Relaxed surfaces of TaSeO3F3 (R-3)

Miller indices refer to the conventional cell with roughly a = 5.1 Å, c = 32.5 Å. A slab's termination, or an adsorbate's site, needn't be the most stable one. Unless it was free, the lattice is the bulk crystal's, which may come from another functional.

A (0001) slab (6 F, 6 O, 2 Se and 2 Ta atoms), relaxed in r2SCAN+rVV10:
16
Lattice="4.9911 0 0 -2.4955 4.3224 0 0 0 23.2504" pbc="T T F"
Se 0 0 7.446
O 0.593 1.418 8.157
O -1.564 3.099 8.157
O 0.971 4.127 8.157
Ta 0 2.882 9.465
F -0.839 1.538 10.417
F 1.583 2.827 10.417
F -0.744 4.28 10.417
F 3.24 0.042 12.834
F 0.912 1.496 12.834
F 3.335 2.785 12.834
Ta 2.496 1.441 13.785
O 1.525 0.195 15.094
O 4.06 1.223 15.094
O 1.902 2.904 15.094
Se 0 0 15.805

A (0001) slab (6 F, 6 O, 2 Se and 2 Ta atoms), relaxed in r2SCAN+rVV10:
16
Lattice="4.9911 0 0 -2.4955 4.3224 0 0 0 22.9567" pbc="T T F"
F 3.415 0.054 7.431
F 0.835 1.338 7.431
F 3.237 2.93 7.431
Ta 0 0 8.393
O -0.597 1.465 9.699
O 1.525 3.073 9.699
O -0.929 4.107 9.699
Se 0 2.882 10.416
Se 2.496 1.441 12.541
O 3.424 0.216 13.258
O 0.97 1.249 13.258
O 3.092 2.858 13.258
Ta 0 0 14.564
F -0.742 1.392 15.525
F 1.661 2.984 15.525
F -0.919 4.269 15.525
